Relaxed crystal structures

Ba2Mn3GaAs4 (C222), relaxed in r2SCAN:
{"group": "C222", "cell": {"a": 5.896, "b": 13.515, "c": 5.889}, "sites": [["Ga", "2a", 0, 0, 0], ["Mn", "2b", 0, 0.5, 0], ["Mn", "2c", 0.5, 0, 0.5], ["Mn", "2d", 0, 0, 0.5], ["As", "8l", 0.2533, 0.1108, 0.2541], ["Ba", "4k", 0.25, 0.25, 0.7538]]}

SrMn2GaAs3 (R3m), relaxed in r2SCAN:
{"group": "R3m", "cell": {"a": 4.187, "c": 32.516}, "sites": [["Sr", "3a", 0, 0, 0], ["Mn", "3a", 0, 0, 0.4223], ["Mn", "3a", 0, 0, 0.5833], ["Ga", "3a", 0, 0, 0.8117], ["As", "3a", 0, 0, 0.7326], ["As", "3a", 0, 0, 0.5033], ["As", "3a", 0, 0, 0.2748]]}

K3BaMn6Ga2As8 (P-3m1), relaxed in r2SCAN:
{"group": "P-3m1", "cell": {"a": 8.41, "c": 7.929}, "sites": [["Ba", "1a", 0, 0, 0], ["K", "3e", 0.5, 0, 0], ["Mn", "6i", 0.1663, 0.3326, 0.6087], ["Ga", "2d", "1/3", "2/3", 0.3799], ["As", "6i", 0.167, 0.334, 0.287], ["As", "2d", "1/3", "2/3", 0.6998]]}

KBaMn3GaAs4 (P2), relaxed in r2SCAN:
{"group": "P2", "cell": {"a": 5.849, "b": 5.852, "c": 7.485, "beta": 112.84}, "sites": [["Ga", "1a", 0, 0, 0], ["Mn", "1c", 0.5, -0.0039, 0], ["Mn", "1c", 0.5, 0.4961, 0], ["Mn", "1a", 0, 0.4918, 0], ["As", "2e", 0.3601, 0.2455, 0.2185], ["As", "2e", 0.8612, 0.7472, 0.2156], ["Ba", "1d", 0.5, 0.753, 0.5], ["K", "1b", 0, 0.2451, 0.5]]}

Ba2Mn3GaGeAs3 (P1), relaxed in r2SCAN:
{"group": "P1", "cell": {"a": 5.899, "b": 5.898, "c": 7.386, "alpha": 90.12, "beta": 113.61, "gamma": 90.2}, "sites": [["Ga", "1a", 0, 0, 0], ["Mn", "1a", 0.4855, -0.0061, -0.0085], ["Mn", "1a", 0.4808, 0.4877, -0.0154], ["Mn", "1a", -0.0093, 0.4894, -0.0089], ["Ge", "1a", 0.3525, 0.2447, 0.2165], ["As", "1a", 0.6283, 0.2386, 0.7691], ["As", "1a", 0.8413, 0.7378, 0.2045], ["As", "1a", 0.1231, 0.7419, 0.7673], ["Ba", "1a", 0.4852, 0.7451, 0.4887], ["Ba", "1a", -0.0156, 0.2369, 0.4865]]}

KBa3Mn6Ga2As8 (P-3m1), relaxed in r2SCAN:
{"group": "P-3m1", "cell": {"a": 8.588, "c": 7.711}, "sites": [["K", "1a", 0, 0, 0], ["Ba", "3e", 0.5, 0, 0], ["Mn", "6i", 0.1661, 0.3322, 0.6138], ["Ga", "2d", "1/3", "2/3", 0.3768], ["As", "6i", 0.167, 0.334, 0.2855], ["As", "2d", "1/3", "2/3", 0.7116]]}

Na3VMn6Ga2As8 (P-3m1), relaxed in r2SCAN:
{"group": "P-3m1", "cell": {"a": 8.314, "c": 6.848}, "sites": [["V", "1a", 0, 0, 0], ["Na", "3e", 0.5, 0, 0], ["Mn", "6i", 0.1632, 0.3264, 0.6225], ["Ga", "2d", "1/3", "2/3", 0.3415], ["As", "6i", 0.1612, 0.3224, 0.2475], ["As", "2d", "1/3", "2/3", 0.707]]}

Na3Mn6Ga2As6Te2 (P-3m1), relaxed in r2SCAN:
{"group": "P-3m1", "cell": {"a": 8.356, "c": 7.668}, "sites": [["Na", "3e", 0.5, 0, 0], ["Mn", "6i", 0.1598, 0.3196, 0.612], ["Ga", "2d", "1/3", "2/3", 0.3551], ["As", "6i", 0.1687, 0.3374, 0.2775], ["Te", "2d", "1/3", "2/3", 0.7489]]}

K3Ba4Mn12Ga4As16 (P-3m1), relaxed in r2SCAN:
{"group": "P-3m1", "cell": {"a": 8.452, "c": 15.689}, "sites": [["Ba", "1a", 0, 0, 0], ["K", "3e", 0.5, 0, 0], ["Ba", "3f", 0.5, 0, 0.5], ["Mn", "6i", 0.1643, 0.3286, 0.3074], ["Mn", "6i", 0.168, 0.336, 0.8037], ["Ga", "2d", "1/3", "2/3", 0.1887], ["Ga", "2d", "1/3", "2/3", 0.6917], ["As", "6i", 0.1672, 0.3344, 0.1452], ["As", "6i", 0.1678, 0.3356, 0.6412], ["As", "2d", "1/3", "2/3", 0.3552], ["As", "2d", "1/3", "2/3", 0.8528]]}

K3Na4Mn12Ga4As12Te4 (P-3m1), relaxed in r2SCAN:
{"group": "P-3m1", "cell": {"a": 8.424, "c": 15.916}, "sites": [["K", "3e", 0.5, 0, 0], ["Na", "1b", 0, 0, 0.5], ["Na", "3f", 0.5, 0, 0.5], ["Mn", "6i", 0.161, 0.322, 0.316], ["Mn", "6i", 0.158, 0.316, 0.7907], ["Ga", "2d", "1/3", "2/3", 0.1911], ["Ga", "2d", "1/3", "2/3", 0.6626], ["As", "6i", 0.1685, 0.337, 0.1556], ["As", "6i", 0.1676, 0.3352, 0.6291], ["Te", "2d", "1/3", "2/3", 0.3806], ["Te", "2d", "1/3", "2/3", 0.849]]}

K3Na3CaMn12Ga4As12Te4 (P-3m1), relaxed in r2SCAN:
{"group": "P-3m1", "cell": {"a": 8.466, "c": 15.65}, "sites": [["K", "3e", 0.5, 0, 0], ["Ca", "1b", 0, 0, 0.5], ["Na", "3f", 0.5, 0, 0.5], ["Mn", "6i", 0.1615, 0.323, 0.3161], ["Mn", "6i", 0.1558, 0.3116, 0.7915], ["Ga", "2d", "1/3", "2/3", 0.1902], ["Ga", "2d", "1/3", "2/3", 0.6592], ["As", "6i", 0.169, 0.338, 0.1542], ["As", "6i", 0.1659, 0.3318, 0.6258], ["Te", "2d", "1/3", "2/3", 0.3812], ["Te", "2d", "1/3", "2/3", 0.8429]]}

K3Na3MgMn12Ga4As12Te4 (P-3m1), relaxed in r2SCAN:
{"group": "P-3m1", "cell": {"a": 8.456, "c": 15.504}, "sites": [["K", "3e", 0.5, 0, 0], ["Mg", "1b", 0, 0, 0.5], ["Na", "3f", 0.5, 0, 0.5], ["Mn", "6i", 0.1613, 0.3226, 0.3183], ["Mn", "6i", 0.155, 0.31, 0.7892], ["Ga", "2d", "1/3", "2/3", 0.1911], ["Ga", "2d", "1/3", "2/3", 0.6529], ["As", "6i", 0.1688, 0.3376, 0.1547], ["As", "6i", 0.1628, 0.3256, 0.6215], ["Te", "2d", "1/3", "2/3", 0.3826], ["Te", "2d", "1/3", "2/3", 0.8388]]}

K3NaSr3Mn12Ga4As14Te2 (P-3m1), relaxed in r2SCAN:
{"group": "P-3m1", "cell": {"a": 8.47, "c": 15.643}, "sites": [["K", "3e", 0.5, 0, 0], ["Na", "1b", 0, 0, 0.5], ["Sr", "3f", 0.5, 0, 0.5], ["Mn", "6i", 0.1698, 0.3396, 0.3168], ["Mn", "6i", 0.1537, 0.3074, 0.7935], ["Ga", "2d", "1/3", "2/3", 0.2009], ["Ga", "2d", "1/3", "2/3", 0.6688], ["As", "6i", 0.1705, 0.341, 0.1545], ["As", "6i", 0.1667, 0.3334, 0.6288], ["As", "2d", "1/3", "2/3", 0.3741], ["Te", "2d", "1/3", "2/3", 0.8454]]}
